Relaxed structures: Fm-3m CeO2(111) on P-3m1 Ge2Sb2Te5(0001)

4 cells of CeO2(111) on 3 of Ge2Sb2Te5(0001), with [1-10] along [1-100]; the film is strained by −4.2% and −4.2% in the plane and +5.4% along its normal. The learned potential PET-MAD placed the film on the substrate, for up to three pairs of terminations. DFT then relaxed up to 6 Å on each side of the interface, with the rest of the substrate held and the rest of the film rigid, and the same atoms of each slab alone.

The strained slab of Fm-3m CeO2(111) alone (24 Ce and 48 O atoms), relaxed in r2SCAN+rVV10:
72
Lattice="0 7.3495 0 -6.3649 -3.6748 0 0 0 32" pbc="T T F"
O -4.231 0.059 6.927
O -1.048 1.896 6.927
O -4.231 3.734 6.927
O -1.049 5.571 6.927
Ce -6.353 -3.615 7.778
Ce -3.17 -1.778 7.778
Ce -6.352 0.059 7.778
Ce -3.17 1.897 7.778
O -5.292 -1.778 8.625
O -2.109 0.059 8.625
O -5.292 1.897 8.625
O -2.109 3.734 8.625
O -6.352 -3.617 10.213
O -3.169 -1.78 10.213
O -6.352 0.058 10.213
O -3.17 1.895 10.213
Ce -5.291 -1.78 11.057
Ce -2.109 0.058 11.057
Ce -5.291 1.895 11.057
Ce -2.109 3.733 11.057
O -4.23 0.058 11.902
O -1.048 1.895 11.902
O -4.23 3.733 11.902
O -1.048 5.57 11.902
O -5.291 -1.78 13.512
O -2.109 0.057 13.512
O -5.291 1.894 13.512
O -2.109 3.732 13.512
Ce -4.23 0.056 14.353
Ce -1.048 1.893 14.353
Ce -4.23 3.731 14.353
Ce -1.048 5.568 14.353
O -6.352 -3.619 15.194
O -3.17 -1.782 15.194
O -6.352 0.056 15.194
O -3.17 1.893 15.194
O -4.23 0.057 16.811
O -1.048 1.894 16.811
O -4.23 3.732 16.811
O -1.048 5.569 16.811
Ce -6.352 -3.619 17.651
Ce -3.169 -1.782 17.651
Ce -6.352 0.056 17.651
Ce -3.169 1.893 17.651
O -5.291 -1.782 18.492
O -2.109 0.056 18.492
O -5.291 1.893 18.492
O -2.109 3.73 18.492
O -6.352 -3.62 20.093
O -3.17 -1.783 20.093
O -6.352 0.055 20.093
O -3.17 1.892 20.093
Ce -5.291 -1.783 20.927
Ce -2.109 0.054 20.927
Ce -5.291 1.892 20.927
Ce -2.109 3.729 20.927
O -4.229 0.053 21.779
O -1.047 1.89 21.779
O -4.229 3.728 21.779
O -1.047 5.565 21.779
O -5.288 -1.784 23.375
O -2.105 0.053 23.375
O -5.288 1.891 23.375
O -2.105 3.728 23.375
Ce -4.226 0.051 24.219
Ce -1.044 1.888 24.219
Ce -4.226 3.726 24.219
Ce -1.044 5.563 24.219
O -6.348 -3.623 25.071
O -3.166 -1.786 25.071
O -6.348 0.051 25.071
O -3.166 1.889 25.071
